Relaxed structures from a DFT study of B on Si's site next to interstitial Co in Si (Fd-3m)

They can include metastable forms and reference structures, such as a clean host or a free molecule. Learned potentials proposed many of the starting structures, and made any amorphous part.

A periodic cell (BCoSi255, net moment 2 μB), relaxed in HSE06:
257
Lattice="-10.8781 10.8781 10.8781 10.8781 -10.8781 10.8781 10.8781 10.8781 -10.8781" pbc="T T T"
Si 9.518 9.517 -9.518
Si 10.878 8.16 -8.156
Si 8.157 10.879 -8.158
Si 14.954 6.796 -6.797
Si 6.798 9.518 -6.798
Si 5.44 5.437 -5.439
Si 10.878 5.438 -5.44
Si 8.159 8.154 -5.443
Si 5.437 10.879 -5.437
Si 9.518 4.079 -4.08
Si 14.957 4.082 -4.08
Si 6.797 6.799 -4.079
Si 12.24 6.799 -4.08
Si 4.075 9.522 -4.077
Si 9.519 9.515 -4.08
Si 6.8 12.243 -4.084
Si 5.434 2.723 -2.72
Si 10.887 2.729 -2.719
Si 16.316 2.722 -2.717
Si 8.159 5.439 -2.719
Si 13.622 5.464 -2.718
Si 5.437 8.16 -2.719
Si 10.88 8.158 -2.717
Si 8.159 10.881 -2.722
Si 5.437 13.596 -2.721
Si 4.079 1.36 -1.358
Si 9.523 1.365 -1.361
Si 14.955 1.362 -1.357
Si 6.798 4.079 -1.359
Si 12.253 4.095 -1.362
Si 4.076 6.799 -1.359
Si 9.52 6.797 -1.357
Si 1.352 9.509 -1.35
Si 6.799 9.519 -1.36
Si 4.075 12.235 -1.363
Si 4.077 17.675 -1.358
Si 1.37 14.968 -1.336
Si 0.003 0.001 0.005
Si 5.44 -0.001 0.002
Si 10.876 0.001 0.002
Si 16.316 0 0.001
Si 2.717 2.72 -0.001
Si 8.159 2.718 0.002
Si 13.596 2.725 0.004
Si 5.438 5.438 0
Si 10.883 5.438 0.004
Si 2.719 8.155 0.004
Si 8.159 8.157 0.001
Si 5.437 10.877 -0.001
Si 2.722 13.591 0.007
Si -0.007 16.32 0.007
Si 1.333 12.233 1.337
Si 4.079 -1.36 1.362
Si 9.515 -1.356 1.364
Si 14.955 -1.361 1.362
Si 1.367 1.359 1.369
Si 6.802 1.357 1.364
Si 12.231 1.363 1.365
Si 17.674 1.362 1.362
Si -1.36 4.081 1.36
Si 4.076 4.079 1.359
Si 9.521 4.073 1.365
Si 14.962 4.087 1.355
Si 1.358 6.796 1.363
Si 6.797 6.797 1.362
Si 12.245 6.804 1.355
Si 4.076 9.518 1.36
Si 9.52 9.516 1.362
Si 6.797 12.238 1.36
Si 4.08 14.957 1.363
Si 1.359 17.678 1.363
Si 16.317 -2.72 2.721
Si 2.733 0.002 2.735
Si 8.149 -0.009 2.734
Si 13.595 0.006 2.722
Si 0 2.72 2.721
Si 5.431 2.713 2.717
Si 10.874 2.716 2.739
Si 16.313 2.725 2.721
Si 2.718 5.437 2.722
Si 8.164 5.437 2.722
Si 13.601 5.442 2.716
Si -0.003 8.159 2.718
Si 5.438 8.159 2.721
Si 10.883 8.155 2.721
Si 2.704 10.88 2.706
Si 8.159 10.877 2.72
Si -0.004 13.594 2.715
Si 5.44 13.598 2.722
Si 2.717 16.315 2.721
Si 9.513 -4.056 4.106
Si 1.362 -1.359 4.082
Si 6.789 -1.369 4.087
Si 12.248 -1.383 4.069
Si 9.507 1.349 4.101
Si -1.36 1.36 4.08
Si 4.102 1.355 4.106
Si 14.952 1.363 4.086
Si 1.362 4.076 4.083
Si 6.775 4.09 4.069
Si 12.24 4.082 4.077
Si -1.36 6.799 4.077
Si 4.076 6.8 4.08
Si 9.521 6.794 4.086
Si 1.357 9.519 4.077
Si 6.798 9.518 4.08
Si -1.363 12.235 4.076
Si 4.07 12.237 4.072
Si -4.079 14.955 4.077
Si 1.356 14.954 4.076
Si -1.361 17.668 4.072
Si 5.439 -5.438 5.441
Si 10.874 -5.434 5.443
Si 2.72 -2.719 5.441
Si 13.6 -2.727 5.446
Si 0.001 0 5.441
Si -2.721 2.729 5.43
Si 2.724 2.716 5.443
Si 13.577 2.715 5.443
Si 0 5.438 5.439
Si 5.431 5.442 5.446
Si 10.874 5.419 5.443
Si 16.313 5.438 5.434
Si -2.722 8.158 5.437
Si 2.717 8.16 5.439
Si 8.159 8.157 5.441
Si 13.596 8.155 5.434
Si -0.002 10.878 5.438
Si 5.434 10.879 5.436
Si -2.72 13.596 5.438
Si 2.718 13.598 5.439
Si 8.155 -2.685 5.473
Si 10.861 -0.084 5.456
Si 5.473 -0.003 5.473
Si 8.074 2.703 5.456
Si 9.515 -6.795 6.802
Si 14.948 -6.791 6.8
Si 6.793 -4.071 6.798
Si 12.211 -4.056 6.804
Si 4.087 -1.365 6.798
Si 12.216 1.349 6.81
Si 1.363 1.357 6.802
Si -1.36 4.079 6.799
Si 4.102 4.053 6.804
Si 9.507 4.058 6.81
Si 14.952 4.073 6.796
Si -4.082 6.797 6.797
Si 1.367 6.79 6.8
Si 6.802 6.795 6.802
Si 12.231 6.794 6.796
Si -1.36 9.515 6.798
Si 4.079 9.517 6.799
Si 9.523 9.52 6.794
Si -4.083 12.239 6.798
Si 1.359 12.238 6.798
Si 6.795 12.239 6.798
Si 9.381 -1.284 6.936
Si 6.874 1.223 6.936
Co 9.441 1.283 6.876
B 8.177 0.019 8.14
Si 10.876 -8.158 8.159
Si 8.159 -5.429 8.158
Si 13.582 -5.425 8.157
Si 5.503 -2.655 8.165
Si 10.844 -2.685 8.162
Si 2.73 0.001 8.158
Si 13.583 -0.009 8.168
Si 0 2.718 8.159
Si 5.473 2.686 8.162
Si 10.861 2.703 8.243
Si -2.721 5.439 8.158
Si 2.733 5.424 8.157
Si 8.149 5.425 8.168
Si 13.595 5.437 8.153
Si -5.441 8.157 8.158
Si 0.003 8.154 8.158
Si 5.44 8.157 8.16
Si 10.876 8.157 8.158
Si -8.159 10.877 8.158
Si -2.718 10.881 8.158
Si 2.719 10.879 8.16
Si 8.16 10.879 8.156
Si 6.972 -1.186 9.345
Si 9.381 1.223 9.443
Si 9.519 -9.518 9.522
Si 6.8 -6.793 9.516
Si 12.235 -6.797 9.518
Si 9.519 -4.071 9.524
Si 4.12 -4.038 9.508
Si 1.365 -1.358 9.516
Si -1.36 1.361 9.522
Si 4.087 1.361 9.524
Si -4.081 4.079 9.518
Si 1.362 4.077 9.518
Si 6.789 4.072 9.528
Si -1.361 6.799 9.52
Si 4.079 6.796 9.519
Si 9.515 6.795 9.515
Si -9.52 9.518 9.518
Si -4.079 9.519 9.518
Si 1.358 9.519 9.519
Si 6.799 9.519 9.518
Si 8.152 -2.655 10.814
Si 5.503 -0.006 10.814
Si 10.844 -0.003 10.844
Si 8.155 2.686 10.844
Si 8.156 -8.156 10.879
Si 5.444 -5.426 10.873
Si 10.876 -5.438 10.878
Si 2.732 -2.714 10.873
Si 0.002 -0.002 10.879
Si -2.72 2.723 10.883
Si 2.72 2.717 10.878
Si -5.439 5.438 10.879
Si 0 5.437 10.877
Si 5.434 5.439 10.882
Si -8.161 8.159 10.879
Si -2.721 8.16 10.88
Si 2.717 8.158 10.878
Si 8.157 8.157 10.877
Si 6.808 -4.038 12.197
Si 9.519 -1.365 12.23
Si 4.12 -1.35 12.197
Si 1.361 1.36 12.238
Si 6.793 1.361 12.23
Si -1.361 4.087 12.247
Si 4.076 4.078 12.241
Si 9.513 4.053 12.215
Si -4.08 6.799 12.241
Si 1.359 6.796 12.237
Si 6.798 6.796 12.238
Si 8.157 -5.414 13.573
Si 5.444 -2.714 13.585
Si 2.744 -0.001 13.573
Si 8.159 0 13.587
Si 0 2.72 13.599
Si 5.439 2.717 13.597
Si 2.717 5.438 13.6
Si 8.16 5.424 13.584
Si -2.718 5.453 13.613
Si -5.444 8.155 13.598
Si -0.008 8.151 13.595
Si 6.801 -6.783 14.942
Si 4.084 -4.075 14.95
Si 1.375 -1.357 14.942
Si 6.8 -1.358 14.952
Si -1.36 1.36 14.958
Si 4.079 1.36 14.956
Si -4.079 4.082 14.96
Si 1.356 4.083 14.961
Si 4.08 6.796 14.958
Si 0.009 -0.001 16.308
Si 5.438 -0.002 16.315
Si -2.72 2.721 16.319
Si 2.718 2.72 16.317
Si 4.077 -1.362 17.675
Si 1.359 1.36 17.677

A periodic cell (BCoSi255, net moment 2 μB), relaxed in DD-r2SCAN (8.5% exact exchange):
257
Lattice="-10.8755 10.8755 10.8755 10.8755 -10.8755 10.8755 10.8755 10.8755 -10.8755" pbc="T T T"
Si 9.515 9.515 -9.516
Si 10.875 8.157 -8.154
Si 8.155 10.876 -8.156
Si 14.95 6.794 -6.795
Si 6.795 9.516 -6.796
Si 5.438 5.436 -5.437
Si 10.876 5.436 -5.438
Si 8.156 8.152 -5.441
Si 5.435 10.877 -5.436
Si 9.515 4.078 -4.078
Si 14.953 4.08 -4.078
Si 6.795 6.797 -4.077
Si 12.236 6.797 -4.078
Si 9.516 9.513 -4.078
Si 6.798 12.24 -4.083
Si 5.432 2.722 -2.719
Si 10.884 2.728 -2.717
Si 16.312 2.721 -2.716
Si 8.156 5.437 -2.717
Si 13.618 5.462 -2.717
Si 5.435 8.158 -2.717
Si 10.877 8.156 -2.716
Si 8.156 10.877 -2.72
Si 5.435 13.592 -2.72
Si 4.078 1.359 -1.358
Si 9.52 1.364 -1.36
Si 14.951 1.361 -1.356
Si 6.797 4.077 -1.358
Si 12.249 4.093 -1.361
Si 4.075 6.797 -1.359
Si 9.517 6.795 -1.356
Si 6.797 9.516 -1.36
Si 4.073 12.232 -1.363
Si 6.795 14.953 -1.359
Si 4.075 17.67 -1.357
Si 1.358 20.39 -1.359
Si 1.352 9.506 -1.349
Si 1.365 14.96 -1.339
Si 0.003 0 0.005
Si 5.438 -0.001 0.003
Si 10.873 0.001 0.002
Si 16.311 0 0.002
Si 2.716 2.719 0
Si 8.157 2.717 0.002
Si 13.592 2.724 0.004
Si 5.436 5.436 0.001
Si 10.88 5.436 0.004
Si 2.718 8.152 0.005
Si 8.156 8.155 0.002
Si 5.435 10.874 -0.001
Si 2.72 13.587 0.007
Si -0.007 16.314 0.007
Si 5.437 16.311 0.001
Si 2.716 19.032 0.001
Si 1.332 12.23 1.337
Si 4.077 -1.36 1.362
Si 9.513 -1.356 1.365
Si 14.951 -1.361 1.362
Si 1.366 1.359 1.369
Si 6.8 1.357 1.365
Si 12.228 1.362 1.366
Si 17.669 1.361 1.362
Si -1.36 4.08 1.359
Si 4.075 4.077 1.36
Si 9.518 4.072 1.366
Si 14.958 4.086 1.355
Si 1.357 6.794 1.363
Si 6.795 6.795 1.362
Si 12.242 6.802 1.355
Si 4.075 9.516 1.36
Si 9.517 9.513 1.362
Si 6.795 12.234 1.36
Si 4.078 14.953 1.362
Si 1.358 17.673 1.362
Si 16.312 -2.72 2.721
Si 2.732 0.001 2.734
Si 8.146 -0.01 2.734
Si 13.59 0.004 2.723
Si 0 2.719 2.721
Si 5.431 2.712 2.718
Si 10.871 2.714 2.74
Si 16.309 2.724 2.721
Si 2.717 5.436 2.721
Si 8.161 5.434 2.722
Si 13.597 5.441 2.716
Si -0.003 8.157 2.718
Si 5.436 8.156 2.721
Si 10.88 8.153 2.721
Si 2.703 10.877 2.706
Si 8.156 10.874 2.719
Si -0.005 13.59 2.714
Si 5.438 13.594 2.721
Si 2.716 16.311 2.72
Si 9.51 -4.055 4.105
Si 14.953 -4.081 4.079
Si 1.361 -1.359 4.081
Si 6.787 -1.369 4.086
Si 12.241 -1.379 4.072
Si 9.504 1.348 4.102
Si -1.36 1.359 4.079
Si 4.101 1.354 4.105
Si 14.947 1.362 4.085
Si 1.362 4.074 4.082
Si 6.777 4.085 4.072
Si 12.237 4.081 4.076
Si -1.36 6.797 4.076
Si 4.075 6.797 4.079
Si 9.518 6.791 4.085
Si 1.356 9.516 4.077
Si 6.797 9.515 4.08
Si -1.363 12.232 4.075
Si 4.069 12.234 4.071
Si 1.355 14.95 4.075
Si -1.361 17.664 4.071
Si 5.438 -5.436 5.44
Si 10.871 -5.433 5.442
Si 2.72 -2.718 5.44
Si 13.595 -2.725 5.445
Si 0 0 5.44
Si -2.72 2.728 5.429
Si 2.723 2.715 5.442
Si 13.573 2.714 5.442
Si 0 5.436 5.437
Si 5.431 5.439 5.445
Si 10.871 5.417 5.442
Si 16.309 5.436 5.433
Si -2.722 8.156 5.436
Si 2.716 8.157 5.438
Si 8.157 8.155 5.44
Si 13.592 8.153 5.433
Si -0.003 10.875 5.437
Si 5.432 10.876 5.435
Si -2.72 13.592 5.437
Si 2.717 13.595 5.438
Si 8.153 -2.684 5.471
Si 10.854 -0.079 5.459
Si 5.472 -0.003 5.471
Si 8.077 2.698 5.459
Si 9.512 -6.794 6.801
Si 14.944 -6.79 6.798
Si 6.792 -4.07 6.797
Si 12.208 -4.055 6.803
Si 4.086 -1.364 6.797
Si 14.948 -1.356 6.8
Si 12.211 1.348 6.809
Si 1.362 1.356 6.801
Si -1.36 4.078 6.798
Si 4.101 4.052 6.803
Si 9.504 4.054 6.809
Si 14.947 4.072 6.795
Si -4.082 6.795 6.796
Si 1.366 6.788 6.798
Si 6.8 6.792 6.8
Si 12.228 6.791 6.795
Si -1.36 9.513 6.797
Si 4.078 9.515 6.798
Si 9.52 9.517 6.793
Si -4.082 12.235 6.797
Si 1.358 12.235 6.797
Si 6.793 12.235 6.797
Si 9.381 -1.282 6.932
Si 6.874 1.225 6.932
Co 9.429 1.273 6.884
B 8.175 0.019 8.138
Si 10.873 -8.156 8.157
Si 8.156 -5.428 8.157
Si 13.579 -5.424 8.155
Si 5.501 -2.655 8.163
Si 10.842 -2.684 8.16
Si 2.728 0 8.156
Si 13.579 -0.01 8.167
Si 0 2.717 8.157
Si 5.472 2.686 8.16
Si 10.854 2.698 8.236
Si -2.721 5.437 8.157
Si 2.732 5.423 8.155
Si 8.146 5.423 8.167
Si 13.591 5.434 8.152
Si -5.44 8.155 8.157
Si 0.003 8.152 8.157
Si 5.438 8.154 8.158
Si 10.873 8.155 8.156
Si -8.157 10.874 8.157
Si -2.718 10.877 8.156
Si 2.718 10.876 8.158
Si 8.158 10.876 8.155
Si 6.969 -1.187 9.344
Si 9.381 1.225 9.439
Si 9.516 -9.516 9.52
Si 6.799 -6.791 9.514
Si 12.232 -6.795 9.516
Si 9.516 -4.07 9.521
Si 4.118 -4.038 9.507
Si 1.365 -1.358 9.514
Si -1.359 1.36 9.52
Si 4.086 1.36 9.521
Si 1.361 4.076 9.516
Si 6.787 4.071 9.526
Si -1.361 6.797 9.518
Si 4.077 6.795 9.517
Si 9.513 6.792 9.513
Si -4.078 9.516 9.516
Si 1.358 9.516 9.518
Si 6.797 9.516 9.516
Si 8.15 -2.655 10.812
Si 5.501 -0.006 10.812
Si 10.842 -0.003 10.841
Si 8.153 2.686 10.841
Si 8.154 -8.154 10.877
Si 5.442 -5.425 10.871
Si 10.873 -5.436 10.875
Si 2.731 -2.714 10.87
Si 0.002 -0.002 10.877
Si -2.719 2.722 10.881
Si 2.72 2.717 10.875
Si -0.001 5.436 10.875
Si 5.433 5.437 10.88
Si -2.721 8.158 10.878
Si 2.716 8.155 10.876
Si 8.155 8.154 10.875
Si 6.806 -4.038 12.195
Si 9.516 -1.364 12.227
Si 4.118 -1.35 12.195
Si 1.361 1.36 12.235
Si 6.792 1.36 12.227
Si -1.361 4.086 12.244
Si 4.075 4.076 12.238
Si 9.51 4.052 12.212
Si -4.079 6.797 12.238
Si 1.358 6.795 12.235
Si 6.796 6.795 12.236
Si 8.155 -5.414 13.57
Si 5.442 -2.714 13.582
Si 2.743 -0.002 13.57
Si 8.156 0 13.584
Si 0 2.719 13.596
Si 5.438 2.717 13.593
Si 2.716 5.436 13.597
Si 8.157 5.423 13.581
Si -2.718 5.451 13.61
Si -5.443 8.152 13.595
Si -0.007 8.15 13.593
Si 6.799 -6.782 14.939
Si 4.082 -4.074 14.946
Si 1.374 -1.357 14.939
Si 6.799 -1.358 14.948
Si -1.36 1.36 14.955
Si 4.078 1.36 14.952
Si -4.079 4.08 14.957
Si 1.355 4.081 14.958
Si 6.797 4.076 14.952
Si 0.008 -0.001 16.305
Si 5.436 -0.002 16.311
Si -2.72 2.72 16.316
Si 2.717 2.719 16.313
Si 4.075 -1.362 17.672
Si 1.358 1.36 17.673

A periodic cell (BCoSi255, net moment 2 μB), relaxed in r2SCAN:
257
Lattice="-10.8885 10.8885 10.8885 10.8885 -10.8885 10.8885 10.8885 10.8885 -10.8885" pbc="T T T"
Si 9.526 9.526 -9.527
Si 10.887 8.167 -8.164
Si 8.164 10.889 -8.166
Si 14.967 6.802 -6.803
Si 6.803 9.528 -6.803
Si 5.444 5.443 -5.444
Si 10.888 5.443 -5.444
Si 8.165 8.161 -5.447
Si 5.441 10.89 -5.442
Si 9.526 4.083 -4.083
Si 14.971 4.086 -4.083
Si 6.803 6.805 -4.082
Si 12.251 6.806 -4.083
Si 9.527 9.524 -4.083
Si 6.805 12.254 -4.087
Si 5.438 2.726 -2.722
Si 10.896 2.731 -2.721
Si 16.33 2.725 -2.719
Si 8.165 5.444 -2.72
Si 13.634 5.469 -2.72
Si 5.44 8.168 -2.72
Si 10.89 8.165 -2.719
Si 8.166 10.89 -2.724
Si 5.441 13.609 -2.723
Si 4.082 1.361 -1.359
Si 9.531 1.366 -1.361
Si 14.968 1.363 -1.357
Si 6.804 4.082 -1.359
Si 12.263 4.098 -1.363
Si 4.08 6.805 -1.36
Si 9.528 6.803 -1.357
Si 1.353 9.517 -1.35
Si 6.804 9.528 -1.361
Si 4.077 12.247 -1.364
Si 6.803 14.97 -1.361
Si 4.079 17.691 -1.359
Si 1.359 20.414 -1.361
Si 1.365 14.976 -1.344
Si 0.002 0 0.005
Si 5.445 -0.001 0.003
Si 10.885 0.001 0.003
Si 16.33 0 0.002
Si 2.719 2.722 0
Si 8.166 2.72 0.003
Si 13.607 2.727 0.005
Si 5.442 5.442 0.001
Si 10.892 5.442 0.005
Si 2.721 8.161 0.006
Si 8.165 8.165 0.002
Si 5.44 10.887 -0.001
Si 2.721 13.604 0.006
Si -0.008 16.333 0.006
Si 5.443 16.331 0.002
Si 2.719 19.054 0.001
Si 1.333 12.244 1.337
Si 4.081 -1.362 1.364
Si 9.524 -1.357 1.367
Si 14.968 -1.363 1.364
Si 1.368 1.36 1.371
Si 6.808 1.359 1.367
Si 12.241 1.363 1.369
Si 17.689 1.363 1.364
Si -1.362 4.086 1.361
Si 4.08 4.082 1.362
Si 9.529 4.076 1.369
Si 14.975 4.091 1.357
Si 1.358 6.802 1.365
Si 6.802 6.803 1.364
Si 12.256 6.81 1.357
Si 4.08 9.527 1.362
Si 9.528 9.524 1.364
Si 6.803 12.249 1.361
Si 4.082 14.971 1.364
Si 1.359 17.693 1.364
Si 16.331 -2.723 2.725
Si 2.735 0.002 2.738
Si 8.155 -0.01 2.738
Si 13.606 0.004 2.726
Si -0.001 2.723 2.724
Si 5.438 2.716 2.722
Si 10.882 2.717 2.746
Si 16.327 2.727 2.725
Si 2.72 5.442 2.725
Si 8.169 5.441 2.726
Si 13.613 5.448 2.719
Si -0.003 8.167 2.721
Si 5.442 8.166 2.725
Si 10.892 8.162 2.725
Si 2.706 10.89 2.708
Si 8.165 10.887 2.723
Si -0.005 13.606 2.717
Si 5.444 13.611 2.724
Si 2.719 16.33 2.724
Si 9.521 -4.059 4.111
Si 14.97 -4.085 4.085
Si 1.362 -1.361 4.086
Si 6.794 -1.371 4.09
Si 12.253 -1.378 4.079
Si 9.513 1.348 4.112
Si -1.362 1.361 4.084
Si 4.106 1.356 4.111
Si 14.963 1.363 4.091
Si 1.363 4.079 4.088
Si 6.787 4.088 4.079
Si 12.251 4.086 4.081
Si -1.362 6.806 4.081
Si 4.08 6.805 4.085
Si 9.529 6.798 4.091
Si 1.357 9.527 4.081
Si 6.804 9.526 4.085
Si -1.365 12.246 4.08
Si 4.073 12.249 4.076
Si 1.356 14.968 4.08
Si -1.363 17.685 4.076
Si 5.444 -5.442 5.447
Si 10.883 -5.439 5.449
Si 2.723 -2.721 5.447
Si 0 0 5.447
Si -2.724 2.731 5.436
Si 2.727 2.718 5.449
Si 13.586 2.717 5.45
Si -0.001 5.443 5.444
Si 10.882 5.421 5.45
Si 16.327 5.442 5.44
Si -2.726 8.165 5.442
Si 2.719 8.167 5.445
Si 8.166 8.164 5.447
Si 13.607 8.162 5.44
Si -0.003 10.888 5.444
Si 5.438 10.889 5.441
Si -2.724 13.609 5.444
Si 2.719 13.611 5.444
Si 8.162 -2.685 5.478
Si 13.61 -2.727 5.451
Si 10.863 -0.076 5.469
Si 5.48 -0.003 5.478
Si 8.089 2.698 5.469
Si 5.438 5.445 5.451
Si 9.523 -6.802 6.809
Si 14.962 -6.798 6.807
Si 6.8 -4.074 6.805
Si 12.221 -4.059 6.811
Si 4.092 -1.365 6.805
Si 14.965 -1.357 6.808
Si 12.22 1.348 6.819
Si 1.363 1.358 6.809
Si -1.362 4.083 6.806
Si 4.106 4.056 6.811
Si 9.513 4.055 6.819
Si 14.963 4.076 6.803
Si -4.088 6.803 6.804
Si 1.368 6.796 6.807
Si 6.808 6.8 6.808
Si 12.241 6.798 6.803
Si -1.362 9.524 6.805
Si 4.082 9.526 6.806
Si 9.531 9.528 6.801
Si -4.088 12.25 6.805
Si 1.359 12.249 6.805
Si 6.801 12.25 6.805
Si 9.393 -1.279 6.939
Si 6.886 1.228 6.939
Co 9.429 1.264 6.903
B 8.185 0.019 8.147
Si 10.885 -8.165 8.167
Si 8.166 -5.434 8.166
Si 13.594 -5.43 8.165
Si 5.507 -2.658 8.172
Si 10.854 -2.685 8.17
Si 2.732 0.001 8.166
Si 13.594 -0.01 8.177
Si 0 2.72 8.167
Si 5.48 2.689 8.17
Si 10.863 2.698 8.243
Si -2.724 5.444 8.167
Si 2.735 5.429 8.165
Si 8.155 5.428 8.177
Si 13.606 5.441 8.163
Si -5.447 8.165 8.167
Si 0.002 8.161 8.167
Si 5.444 8.164 8.168
Si 10.885 8.164 8.166
Si -8.168 10.887 8.167
Si -2.721 10.89 8.166
Si 2.721 10.889 8.168
Si 8.167 10.889 8.165
Si 6.979 -1.187 9.353
Si 9.393 1.228 9.446
Si 9.527 -9.527 9.532
Si 6.806 -6.799 9.526
Si 12.246 -6.803 9.528
Si 9.527 -4.074 9.532
Si 4.123 -4.042 9.518
Si 1.366 -1.359 9.526
Si -1.362 1.361 9.532
Si 4.092 1.362 9.532
Si 1.362 4.081 9.528
Si 6.794 4.077 9.538
Si -1.363 6.806 9.53
Si 4.081 6.803 9.528
Si 9.524 6.8 9.524
Si -4.084 9.528 9.528
Si 1.359 9.528 9.529
Si 6.805 9.527 9.527
Si 8.16 -2.658 10.825
Si 5.507 -0.005 10.825
Si 8.163 -8.164 10.89
Si 5.448 -5.431 10.884
Si 10.885 -5.442 10.888
Si 2.734 -2.717 10.884
Si 0.002 -0.002 10.89
Si 10.854 -0.003 10.852
Si -2.723 2.726 10.894
Si 2.723 2.72 10.888
Si 8.162 2.689 10.852
Si -0.001 5.443 10.888
Si 5.438 5.444 10.894
Si -2.724 8.168 10.892
Si 2.719 8.165 10.889
Si 8.164 8.164 10.888
Si 6.814 -4.042 12.209
Si 4.123 -1.352 12.209
Si 9.527 -1.365 12.24
Si 1.362 1.362 12.25
Si 6.8 1.362 12.24
Si 9.521 4.056 12.226
Si -1.363 4.091 12.259
Si 4.079 4.081 12.253
Si -4.085 6.805 12.252
Si 1.359 6.803 12.25
Si 6.804 6.803 12.251
Si 8.164 -5.42 13.587
Si 5.448 -2.717 13.598
Si 2.746 -0.002 13.587
Si 8.166 0.001 13.6
Si 0 2.723 13.613
Si 5.444 2.72 13.609
Si 2.719 5.443 13.613
Si 8.167 5.429 13.597
Si -2.722 5.458 13.626
Si -5.45 8.161 13.611
Si -0.008 8.161 13.611
Si 6.806 -6.79 14.957
Si 4.087 -4.079 14.965
Si 1.375 -1.359 14.957
Si 6.806 -1.359 14.966
Si -1.362 1.362 14.973
Si 4.082 1.361 14.97
Si -4.084 4.085 14.975
Si 1.356 4.087 14.976
Si 6.804 4.081 14.97
Si 0.008 -0.001 16.324
Si 5.442 -0.002 16.331
Si -2.724 2.723 16.335
Si 2.719 2.723 16.332
Si 4.079 -1.364 17.693
Si 1.359 1.362 17.694
